Relaxed structures from a DFT study of HfNCl adsorbed on Hf/N-terminated HfN(100)

They can include metastable forms and reference structures, such as a clean host or a free molecule. Learned potentials proposed many of the starting structures, and made any amorphous part.

A slab (ClHf41N41), relaxed in rev-vdW-DF2 with the first 40 atoms held:
83
Lattice="10.1277 0 0 0 10.1277 0 0 0 25" pbc="T T F"
N 0.01 0 6
Hf 5.074 0 6
N 3.048 1.013 6
Hf 8.112 1.013 6
Hf 1.023 2.026 6
N 6.087 2.026 6
Hf 4.061 3.038 6
N 9.125 3.038 6
N 2.035 4.051 6
Hf 7.099 4.051 6
Hf 0.01 5.064 6
N 5.074 5.064 6
Hf 3.048 6.077 6
N 8.112 6.077 6
N 1.023 7.089 6
Hf 6.087 7.089 6
N 4.061 8.102 6
Hf 9.125 8.102 6
Hf 2.035 9.115 6
N 7.099 9.115 6
Hf 0.01 0 8.265
N 5.074 0 8.265
Hf 3.048 1.013 8.265
N 8.112 1.013 8.265
N 1.023 2.026 8.265
Hf 6.087 2.026 8.265
N 4.061 3.038 8.265
Hf 9.125 3.038 8.265
Hf 2.035 4.051 8.265
N 7.099 4.051 8.265
N 0.01 5.064 8.265
Hf 5.074 5.064 8.265
N 3.048 6.077 8.265
Hf 8.112 6.077 8.265
Hf 1.023 7.089 8.265
N 6.087 7.089 8.265
Hf 4.061 8.102 8.265
N 9.125 8.102 8.265
N 2.035 9.115 8.265
Hf 7.099 9.115 8.265
Hf 5.05 0.036 10.52
Hf 8.097 1.026 10.526
Hf 1.063 2.024 10.522
Hf 7.069 4.038 10.526
Hf 0.026 5.048 10.528
Hf 3.057 6.048 10.525
N 8.116 6.073 10.549
Hf 6.073 7.071 10.526
Hf 9.127 8.102 10.506
Hf 2.05 9.137 10.512
N 0.009 0.002 10.562
N 3.05 1.016 10.584
N 6.079 2.026 10.565
Hf 4.057 3.031 10.618
N 9.129 3.038 10.565
N 2.04 4.044 10.567
N 5.069 5.053 10.562
N 1.028 7.095 10.563
N 4.062 8.105 10.559
N 7.09 9.113 10.558
Hf 9.12 3.041 12.707
Hf 8.125 6.076 12.7
Hf 1.012 7.096 12.702
Hf 4.068 8.087 12.698
Hf 7.104 9.091 12.699
Hf 10.108 10.122 12.702
N 0.988 2.013 12.759
Hf 6.162 1.991 12.803
N 4.072 3.055 12.846
Hf 1.965 4.093 12.805
N 7.117 4.056 12.8
Hf 5.125 5.151 12.803
N 3.032 6.095 12.798
N 6.104 7.125 12.826
N 9.129 8.1 12.841
N 2.018 9.084 12.806
N 5.09 10.094 12.758
N 8.126 1.004 12.861
N 10.122 5.064 12.868
Hf 3.009 0.936 13.087
Hf 4.058 3.024 14.937
N 3.196 1.313 14.998
Cl 5.202 5.294 15.461

A slab (ClHf41N41), relaxed in rev-vdW-DF2 with the first 40 atoms held:
83
Lattice="10.1277 0 0 0 10.1277 0 0 0 25" pbc="T T F"
N 0.01 0 6
Hf 5.074 0 6
N 3.048 1.013 6
Hf 8.112 1.013 6
Hf 1.023 2.026 6
N 6.087 2.026 6
Hf 4.061 3.038 6
N 9.125 3.038 6
N 2.035 4.051 6
Hf 7.099 4.051 6
Hf 0.01 5.064 6
N 5.074 5.064 6
Hf 3.048 6.077 6
N 8.112 6.077 6
N 1.023 7.089 6
Hf 6.087 7.089 6
N 4.061 8.102 6
Hf 9.125 8.102 6
Hf 2.035 9.115 6
N 7.099 9.115 6
Hf 0.01 0 8.265
N 5.074 0 8.265
Hf 3.048 1.013 8.265
N 8.112 1.013 8.265
N 1.023 2.026 8.265
Hf 6.087 2.026 8.265
N 4.061 3.038 8.265
Hf 9.125 3.038 8.265
Hf 2.035 4.051 8.265
N 7.099 4.051 8.265
N 0.01 5.064 8.265
Hf 5.074 5.064 8.265
N 3.048 6.077 8.265
Hf 8.112 6.077 8.265
Hf 1.023 7.089 8.265
N 6.087 7.089 8.265
Hf 4.061 8.102 8.265
N 9.125 8.102 8.265
N 2.035 9.115 8.265
Hf 7.099 9.115 8.265
Hf 5.061 0.03 10.526
Hf 8.094 1.026 10.527
Hf 1.058 2.049 10.519
Hf 7.07 4.043 10.525
Hf 0.032 5.049 10.511
Hf 3.047 6.037 10.522
Hf 6.07 7.073 10.529
Hf 9.125 8.1 10.505
Hf 2.05 9.131 10.526
N 7.096 9.111 10.55
N 0.008 0.009 10.559
N 3.049 1.021 10.565
N 6.076 2.031 10.561
Hf 4.054 3.043 10.618
N 9.128 3.038 10.558
N 2.039 4.05 10.584
N 5.066 5.059 10.567
N 8.119 6.073 10.563
N 1.025 7.091 10.563
N 4.061 8.098 10.564
Hf 9.11 3.032 12.698
Hf 8.119 6.088 12.702
Hf 1.017 7.119 12.703
Hf 4.064 8.107 12.707
Hf 7.099 9.103 12.7
Hf 10.114 10.123 12.699
Hf 3.014 0.937 12.804
N 8.148 0.996 12.827
N 0.989 2.01 12.757
Hf 6.174 1.975 12.802
N 4.077 3.028 12.846
N 7.118 4.068 12.798
Hf 5.115 5.134 12.805
N 10.107 5.082 12.806
N 3.036 6.112 12.759
N 9.123 8.098 12.839
N 5.079 10.11 12.8
N 6.087 7.105 12.868
N 2.027 9.102 12.861
Hf 1.958 4.091 13.087
Hf 4.047 3.043 14.937
N 2.336 3.905 14.998
Cl 6.319 1.905 15.461
